Relaxed structures from a DFT study of one N2 molecule in amorphous SiOCN with 11% H (modelled as Si40O40N18C10H14)

They can include metastable forms, forms that only their symmetry keeps from distorting, and reference structures, such as a clean host or a free molecule. Many lattices were held, and may come from another functional. Learned potentials proposed many of the starting structures, and made any amorphous part.

A cell of the film with one added N2 (10 C, 14 H, 20 N, 40 O and 40 Si atoms), relaxed in r2SCAN+rVV10:
124
Lattice="11.5815 -0.0167 -0.0418 -0.0167 11.3919 0.1708 -0.0417 0.1703 11.4235" pbc="T T T"
Si 0.807 3.088 0.306
Si 3.909 7.577 0.278
Si 6.078 5.609 0.435
O 5.465 7.099 0.451
N 6.77 2.421 0.742
Si 4.01 10.447 0.658
O 5.384 11.361 0.762
Si 5.28 1.574 0.958
Si 11.055 5.582 1.009
O 0.934 6.269 1.025
N 1.992 2.102 1.056
N 0.44 9.539 1.33
N 11.372 3.893 1.35
N 3.001 4.658 1.71
N 3.092 7.471 1.787
O 8.837 3.662 1.945
Si 7.235 3.541 2.032
N 6.418 5.073 2.013
N -0.019 10.319 1.977
Si 2.1 6.096 2.188
Si 2.868 2.97 2.309
H 9.288 6.448 2.316
N 10.307 6.41 2.302
N 3.697 10.138 2.306
H 6.188 8.21 2.417
H 10.924 1.029 2.501
Si 10.293 3.276 2.567
C 4.412 1.791 2.734
Si 3.805 8.497 2.921
N 10.492 1.682 3.158
C 5.522 7.841 3.211
Si 3.653 0.087 3.256
Si 5.998 6.005 3.423
O 6.93 2.971 3.508
O 1.957 3.171 3.648
O 10.467 4.266 3.835
Si 10.952 5.83 3.793
O 2.165 0.384 3.901
C 1.302 5.961 3.923
O 4.891 5.008 4.143
H 5.931 8.3 4.122
Si 5.74 2.174 4.26
N 2.851 8.472 4.311
H 7.909 7.179 4.352
O 6.437 0.743 4.593
H 8.109 5.432 4.595
C 7.386 6.252 4.607
Si 10.235 0.928 4.688
Si 1.722 4.308 4.806
O 4.327 10.744 4.751
O 8.95 11.306 4.895
O 10.21 6.47 5.072
Si 1.792 7.38 5.062
O -0.004 0.185 5.262
Si 1.595 0.14 5.415
Si 3.492 9.551 5.46
H 11.055 3.6 5.591
O 0.458 8.148 5.602
O 3.056 4.295 5.736
Si 4.635 4.543 5.695
Si 7.503 11.358 5.684
O 9.81 1.958 5.864
N 5.466 2.967 5.852
N 7.184 9.707 5.918
C 0.447 3.846 6.033
H 6.196 9.459 6.014
O 2.167 10.128 6.177
Si 10.737 7.46 6.257
O 4.565 8.73 6.341
H 0.865 2.906 6.429
Si 6.8 6.242 6.363
O 2.594 6.984 6.446
O 2.216 1.115 6.574
N 5.094 5.983 6.618
O 9.62 8.583 6.575
O 7.392 4.815 6.83
Si 4.074 7.312 7.07
Si 8.106 8.859 7.081
C 7.491 0.853 7.213
O 7.306 7.46 7.309
Si 9.223 1.709 7.361
Si 5.959 2.087 7.389
Si 0.303 4.79 7.593
C 11.086 6.427 7.729
O 4.575 1.324 7.812
O 8.979 3.18 7.898
Si 3.011 0.853 8.006
O 1.846 4.933 8.095
Si 7.79 4.186 8.238
H 10.111 6.275 8.205
O 10.497 1.188 8.343
H 0.127 6.99 8.494
O 8.214 9.73 8.465
N 4.087 7.967 8.647
O 11.369 3.659 8.668
O 3.205 10.688 8.687
O 3.907 3.85 8.811
Si 7.237 11.007 8.851
C 6.519 3.098 9.045
O 8.527 5.397 9.02
Si 2.309 3.753 9.085
O 5.75 10.313 9.056
C 1.952 1.886 9.189
Si 0.038 2.126 9.185
H 3.688 7.326 9.335
Si 4.287 9.581 9.277
Si 4.996 3.514 9.964
H 8.989 0.425 10.157
C 7.894 0.526 10.231
Si 7.522 2.355 10.557
Si 8.797 5.08 10.574
O 8.765 3.443 10.703
N 1.889 4.212 10.698
O 11.406 2.235 10.768
O 3.047 6.622 10.861
Si 2.7 1.655 10.974
N 4.312 2.26 10.984
N 4.891 4.834 11.027
N 4.033 9.293 11.004
O 10.157 5.797 11.057
O 7.519 5.776 11.24
H 7.586 11.36 11.301
Si 3.19 5.074 11.426
O 2.754 11.468 11.442

A cell of the film with one added N2 (10 C, 14 H, 20 N, 40 O and 40 Si atoms), relaxed in r2SCAN+rVV10:
124
Lattice="11.5815 -0.0167 -0.0418 -0.0167 11.3919 0.1708 -0.0417 0.1703 11.4235" pbc="T T T"
Si 0.805 3.087 0.316
Si 3.908 7.569 0.292
Si 6.08 5.6 0.451
O 5.462 7.088 0.472
Si 4.011 10.439 0.676
N 6.766 2.412 0.756
O 5.385 11.354 0.777
Si 5.276 1.566 0.973
Si 11.052 5.58 1.02
O 0.93 6.27 1.035
N 1.986 2.098 1.071
N 11.375 3.892 1.367
N 2.999 4.656 1.722
N 3.083 7.471 1.798
Si 7.236 3.524 2.049
O 8.841 3.615 1.972
N 6.428 5.061 2.027
Si 2.095 6.094 2.199
Si 2.866 2.967 2.32
N 10.302 6.407 2.309
H 9.283 6.451 2.323
N 3.697 10.131 2.324
H 6.187 8.202 2.433
H 11.212 1.128 2.624
Si 10.306 3.268 2.587
C 4.405 1.784 2.748
Si 3.803 8.49 2.935
N 10.557 1.677 3.186
C 5.519 7.83 3.224
Si 3.646 0.079 3.272
Si 6.001 5.995 3.436
O 6.924 2.959 3.525
O 1.952 3.166 3.658
O 10.457 4.272 3.848
Si 10.946 5.834 3.802
O 2.156 0.374 3.919
C 1.298 5.958 3.935
H 5.925 8.287 4.137
O 4.895 4.998 4.156
Si 5.732 2.165 4.277
N 2.854 8.463 4.329
H 7.908 7.174 4.366
O 6.427 0.733 4.61
H 8.112 5.427 4.609
C 7.387 6.246 4.621
Si 10.243 0.919 4.704
Si 1.719 4.303 4.816
O 4.321 10.74 4.768
O 8.943 11.315 4.894
O 10.205 6.48 5.078
Si 1.793 7.373 5.079
O -0.007 0.16 5.284
Si 1.594 0.125 5.437
Si 3.495 9.541 5.477
H 11.054 3.588 5.593
O 0.463 8.142 5.627
O 3.055 4.292 5.744
Si 4.634 4.536 5.708
Si 7.502 11.354 5.696
O 9.812 1.947 5.881
N 5.461 2.958 5.868
N 7.192 9.7 5.931
C 0.446 3.833 6.038
H 6.205 9.45 6.022
O 2.171 10.116 6.199
Si 10.738 7.453 6.274
H 0.863 2.891 6.431
Si 6.801 6.235 6.376
O 4.572 8.721 6.356
O 2.597 6.975 6.461
O 2.211 1.103 6.593
N 5.095 5.975 6.632
O 9.628 8.581 6.601
O 7.391 4.806 6.842
Si 4.076 7.304 7.085
Si 8.111 8.852 7.098
C 7.49 0.845 7.227
O 7.31 7.452 7.322
Si 9.222 1.701 7.376
Si 5.956 2.078 7.404
Si 0.3 4.772 7.6
C 11.077 6.405 7.736
O 4.572 1.314 7.828
O 8.977 3.172 7.913
Si 3.01 0.844 8.025
O 1.842 4.919 8.102
H 10.098 6.247 8.2
Si 7.785 4.177 8.25
O 10.493 1.177 8.356
H 0.109 6.96 8.513
O 8.215 9.723 8.482
O 11.37 3.642 8.675
N 4.085 7.961 8.662
O 3.204 10.68 8.707
O 3.903 3.841 8.827
Si 7.238 11 8.866
O 8.521 5.39 9.032
C 6.516 3.089 9.06
Si 2.305 3.744 9.098
O 5.75 10.306 9.07
C 1.95 1.875 9.207
Si 0.035 2.11 9.201
H 3.67 7.324 9.347
Si 4.289 9.573 9.292
Si 4.993 3.505 9.98
N 0.571 9.13 10.081
H 8.991 0.419 10.169
C 7.896 0.519 10.245
N 0.184 10.147 10.31
Si 7.521 2.347 10.572
Si 8.794 5.076 10.584
O 8.759 3.441 10.72
N 1.887 4.208 10.711
O 11.401 2.238 10.781
O 3.047 6.616 10.874
Si 2.695 1.645 10.991
N 4.308 2.252 11.001
N 4.891 4.826 11.042
N 4.034 9.286 11.019
O 10.156 5.789 11.067
O 7.519 5.777 11.252
H 7.591 11.353 11.316
Si 3.19 5.069 11.438
O 2.754 11.46 11.463

A cell of the film with one added N2 (10 C, 14 H, 20 N, 40 O and 40 Si atoms), relaxed in r2SCAN+rVV10:
124
Lattice="11.5815 -0.0167 -0.0418 -0.0167 11.3919 0.1708 -0.0417 0.1703 11.4235" pbc="T T T"
Si 0.808 3.091 0.308
Si 3.908 7.578 0.281
Si 6.079 5.609 0.439
O 5.463 7.098 0.457
N 6.768 2.42 0.745
Si 4.008 10.447 0.662
O 5.383 11.361 0.766
Si 5.277 1.574 0.961
Si 11.052 5.581 1.012
O 0.93 6.272 1.026
N 1.991 2.105 1.059
N 11.373 3.893 1.355
N 2.999 4.662 1.713
N 3.085 7.476 1.787
Si 7.235 3.538 2.036
O 8.838 3.647 1.951
N 6.421 5.071 2.016
N 8.79 9.354 2.066
Si 2.097 6.1 2.19
N 9.663 10.036 2.159
Si 2.867 2.972 2.312
H 9.283 6.447 2.317
N 10.303 6.404 2.305
N 3.695 10.139 2.311
H 6.183 8.206 2.42
H 10.996 1.05 2.523
Si 10.297 3.274 2.572
C 4.409 1.792 2.737
Si 3.801 8.498 2.924
N 10.512 1.68 3.165
C 5.516 7.839 3.213
Si 3.649 0.087 3.26
Si 5.997 6.005 3.425
O 6.929 2.969 3.511
O 1.955 3.173 3.65
O 10.463 4.265 3.84
Si 10.949 5.829 3.796
O 2.161 0.386 3.907
C 1.3 5.962 3.925
O 4.892 5.004 4.145
H 5.925 8.297 4.124
Si 5.737 2.174 4.263
N 2.851 8.472 4.316
H 7.905 7.181 4.351
O 6.435 0.742 4.593
H 8.109 5.435 4.596
C 7.384 6.254 4.608
Si 10.239 0.928 4.694
Si 1.721 4.31 4.809
O 4.324 10.746 4.755
O 8.947 11.313 4.899
O 10.207 6.471 5.074
Si 1.79 7.381 5.065
O -0.006 0.176 5.268
Si 1.594 0.137 5.421
Si 3.492 9.55 5.464
H 11.055 3.6 5.593
O 0.456 8.149 5.607
O 3.055 4.297 5.738
Si 4.634 4.543 5.697
Si 7.5 11.361 5.689
O 9.813 1.958 5.87
N 5.464 2.966 5.855
N 7.184 9.708 5.918
C 0.447 3.847 6.035
H 6.197 9.458 6.011
O 2.168 10.127 6.183
Si 10.735 7.46 6.26
O 4.567 8.729 6.345
H 0.865 2.907 6.431
Si 6.798 6.243 6.364
O 2.592 6.985 6.45
O 2.211 1.114 6.58
N 5.092 5.983 6.619
O 9.618 8.584 6.577
O 7.391 4.816 6.831
Si 4.073 7.312 7.072
Si 8.105 8.859 7.083
C 7.489 0.854 7.217
O 7.305 7.46 7.311
Si 9.222 1.709 7.366
Si 5.956 2.087 7.393
Si 0.302 4.79 7.596
C 11.083 6.427 7.732
O 4.572 1.324 7.816
O 8.977 3.181 7.9
Si 3.008 0.853 8.012
O 1.844 4.934 8.098
Si 7.787 4.187 8.239
H 10.107 6.272 8.206
O 10.494 1.189 8.349
H 0.122 6.989 8.498
O 8.213 9.731 8.467
N 4.086 7.968 8.65
O 11.367 3.659 8.668
O 3.203 10.688 8.693
O 3.905 3.851 8.814
Si 7.236 11.007 8.854
C 6.517 3.099 9.048
O 8.525 5.398 9.021
Si 2.308 3.754 9.088
O 5.749 10.314 9.058
C 1.95 1.886 9.194
Si 0.036 2.127 9.189
H 3.686 7.327 9.338
Si 4.286 9.581 9.281
Si 4.994 3.514 9.968
H 8.984 0.417 10.174
C 7.889 0.525 10.236
Si 7.52 2.356 10.559
Si 8.795 5.081 10.575
O 8.762 3.444 10.706
N 1.888 4.215 10.701
O 11.404 2.242 10.77
O 3.047 6.624 10.863
Si 2.697 1.653 10.978
N 4.31 2.26 10.987
N 4.89 4.834 11.031
N 4.034 9.294 11.007
O 10.156 5.795 11.059
O 7.518 5.777 11.24
H 7.565 11.362 11.302
Si 3.19 5.076 11.429
O 2.751 11.467 11.447

A cell of the film with one added N2 (10 C, 14 H, 20 N, 40 O and 40 Si atoms), relaxed in r2SCAN+rVV10:
124
Lattice="11.5815 -0.0167 -0.0418 -0.0167 11.3919 0.1708 -0.0417 0.1703 11.4235" pbc="T T T"
Si 0.786 3.099 0.232
Si 3.89 7.581 0.209
Si 6.06 5.612 0.367
O 5.445 7.101 0.387
Si 3.991 10.451 0.592
N 6.747 2.424 0.673
O 5.365 11.365 0.694
Si 5.257 1.578 0.889
Si 11.034 5.592 0.937
N 1.966 2.109 0.987
O 0.913 6.283 0.953
N 11.355 3.904 1.282
N 2.979 4.667 1.639
N 3.068 7.48 1.716
O 8.82 3.634 1.886
N 6.406 5.074 1.944
Si 7.216 3.538 1.965
Si 2.077 6.105 2.116
Si 2.846 2.978 2.238
N 10.284 6.418 2.228
H 9.265 6.463 2.24
N 3.677 10.142 2.241
H 6.168 8.215 2.35
H 11.151 1.122 2.516
Si 10.284 3.28 2.5
C 4.386 1.796 2.665
Si 3.784 8.502 2.853
N 10.527 1.687 3.096
C 5.501 7.843 3.142
Si 3.627 0.091 3.189
O 6.905 2.972 3.441
Si 5.981 6.008 3.353
O 1.932 3.177 3.575
Si 10.928 5.842 3.72
O 2.136 0.387 3.835
O 10.44 4.28 3.763
C 1.28 5.968 3.852
O 4.874 5.011 4.072
H 5.908 8.3 4.055
Si 5.713 2.177 4.193
N 2.833 8.475 4.245
H 7.889 7.183 4.283
O 6.408 0.746 4.526
H 8.091 5.437 4.527
C 7.367 6.257 4.538
Si 10.221 0.931 4.618
Si 1.699 4.314 4.733
O 4.301 10.752 4.686
O 8.923 11.324 4.811
O 10.187 6.485 4.997
Si 1.772 7.384 4.995
O 11.554 0.159 5.156
Si 1.573 0.138 5.352
Si 3.473 9.554 5.395
H 11.034 3.602 5.512
O 0.441 8.152 5.54
Si 4.614 4.548 5.625
Si 7.482 11.365 5.613
O 3.035 4.302 5.661
O 9.79 1.96 5.793
N 5.443 2.971 5.784
N 7.171 9.713 5.848
H 6.183 9.463 5.94
C 0.425 3.847 5.956
O 2.148 10.128 6.115
Si 10.717 7.463 6.19
Si 6.78 6.247 6.293
O 4.549 8.734 6.274
H 0.843 2.906 6.351
O 2.576 6.988 6.379
O 2.192 1.116 6.508
N 5.074 5.988 6.548
O 9.604 8.589 6.514
O 7.37 4.819 6.76
Si 4.055 7.317 7.002
Si 8.089 8.864 7.014
C 7.471 0.857 7.143
O 7.287 7.465 7.24
Si 9.202 1.714 7.29
Si 5.937 2.091 7.321
Si 0.28 4.787 7.518
O 4.553 1.327 7.744
C 11.064 6.423 7.656
O 8.957 3.186 7.827
Si 2.99 0.857 7.94
O 1.824 4.931 8.019
H 10.089 6.271 8.133
Si 7.766 4.189 8.167
O 10.474 1.192 8.27
H 0.107 6.981 8.421
O 8.196 9.735 8.398
O 11.349 3.656 8.592
N 4.065 7.973 8.579
O 3.184 10.693 8.623
O 3.885 3.853 8.743
Si 7.219 11.012 8.783
O 8.504 5.402 8.949
C 6.498 3.101 8.976
Si 2.287 3.756 9.015
O 5.731 10.318 8.986
C 1.93 1.888 9.123
Si 0.015 2.124 9.117
Si 4.269 9.585 9.209
H 3.65 7.337 9.264
Si 4.974 3.517 9.896
N 0.544 9.163 9.999
H 8.971 0.429 10.089
C 7.875 0.531 10.162
N 0.111 10.164 10.214
Si 7.502 2.359 10.488
Si 8.776 5.088 10.502
O 8.741 3.451 10.636
N 1.868 4.22 10.627
O 11.381 2.25 10.697
O 3.029 6.628 10.791
Si 2.675 1.657 10.907
N 4.288 2.264 10.917
N 4.014 9.298 10.936
N 4.872 4.838 10.959
O 10.137 5.802 10.984
O 7.5 5.786 11.169
H 7.568 11.365 11.232
Si 3.171 5.08 11.356
O 2.733 11.471 11.38

A cell of the film with one added N2 (10 C, 14 H, 20 N, 40 O and 40 Si atoms), relaxed in r2SCAN+rVV10:
124
Lattice="11.5815 -0.0167 -0.0418 -0.0167 11.3919 0.1708 -0.0417 0.1703 11.4235" pbc="T T T"
Si 3.216 4.905 0.074
Si 3.891 7.578 0.35
Si 0.791 3.09 0.377
Si 6.062 5.609 0.508
O 5.446 7.098 0.527
Si 3.995 10.447 0.73
N 6.753 2.42 0.815
O 5.369 11.361 0.835
Si 5.262 1.574 1.03
N 1.975 2.103 1.128
Si 11.037 5.583 1.081
O 0.917 6.27 1.096
N 0.312 9.559 1.144
N 11.356 3.894 1.423
N 2.985 4.66 1.782
N 3.07 7.475 1.857
N 0.023 10.342 1.879
O 8.822 3.648 2.022
Si 7.219 3.538 2.105
N 6.405 5.071 2.085
Si 2.082 6.098 2.259
Si 2.851 2.971 2.381
N 10.289 6.411 2.374
H 9.27 6.45 2.387
N 3.678 10.139 2.378
H 6.171 8.21 2.49
H 11.01 1.056 2.605
Si 10.282 3.273 2.641
C 4.393 1.792 2.806
Si 3.787 8.498 2.993
N 10.5 1.681 3.234
Si 3.634 0.087 3.329
C 5.504 7.84 3.282
Si 5.982 6.004 3.495
O 6.911 2.97 3.581
O 1.939 3.172 3.719
O 10.448 4.269 3.907
Si 10.934 5.832 3.864
O 2.146 0.385 3.975
C 1.285 5.962 3.994
O 4.875 5.007 4.214
H 5.91 8.297 4.195
Si 5.721 2.174 4.333
H 7.891 7.179 4.424
N 2.835 8.472 4.383
O 6.416 0.743 4.666
H 8.093 5.433 4.667
C 7.369 6.252 4.678
Si 10.222 0.926 4.76
O 4.31 10.744 4.822
Si 1.705 4.309 4.877
O 8.93 11.311 4.962
O 10.193 6.472 5.144
Si 1.775 7.38 5.134
O 11.559 0.159 5.294
Si 1.578 0.137 5.489
Si 3.476 9.55 5.532
H 11.038 3.601 5.661
O 0.442 8.149 5.676
O 3.039 4.296 5.807
Si 4.618 4.543 5.767
Si 7.486 11.36 5.755
O 9.796 1.955 5.937
N 5.448 2.967 5.925
N 7.169 9.708 5.989
C 0.43 3.846 6.103
H 6.181 9.459 6.084
Si 10.72 7.461 6.33
O 2.153 10.127 6.251
Si 6.783 6.242 6.434
O 4.551 8.729 6.413
H 0.847 2.905 6.498
O 2.578 6.984 6.518
O 2.196 1.114 6.647
O 9.603 8.584 6.648
N 5.077 5.983 6.689
O 7.375 4.815 6.902
Si 4.058 7.312 7.141
Si 8.09 8.859 7.153
C 7.475 0.853 7.285
Si 9.207 1.708 7.433
O 7.289 7.46 7.381
Si 5.942 2.087 7.462
Si 0.286 4.79 7.664
C 11.069 6.426 7.8
O 4.557 1.323 7.884
O 8.963 3.18 7.969
Si 2.994 0.852 8.079
O 1.829 4.933 8.166
Si 7.773 4.185 8.309
H 10.093 6.273 8.275
O 10.48 1.188 8.416
O 8.197 9.73 8.537
H 0.108 6.988 8.568
O 11.352 3.658 8.738
N 4.071 7.968 8.719
O 3.188 10.688 8.76
O 3.89 3.85 8.883
Si 7.221 11.007 8.923
C 6.503 3.098 9.117
O 8.509 5.397 9.091
O 5.733 10.314 9.128
Si 2.292 3.753 9.157
C 1.935 1.886 9.262
Si 0.021 2.126 9.257
Si 4.271 9.581 9.349
H 3.671 7.327 9.407
Si 4.98 3.514 10.037
H 8.973 0.426 10.229
C 7.877 0.526 10.303
Si 7.506 2.356 10.629
Si 8.779 5.082 10.645
O 11.389 2.238 10.839
O 8.746 3.445 10.776
N 1.873 4.213 10.77
O 3.03 6.623 10.932
Si 2.683 1.655 11.046
N 4.295 2.261 11.057
N 4.875 4.835 11.099
O 10.139 5.797 11.129
N 4.018 9.293 11.076
O 7.502 5.78 11.311
H 7.57 11.361 11.373
O 2.739 11.469 11.514
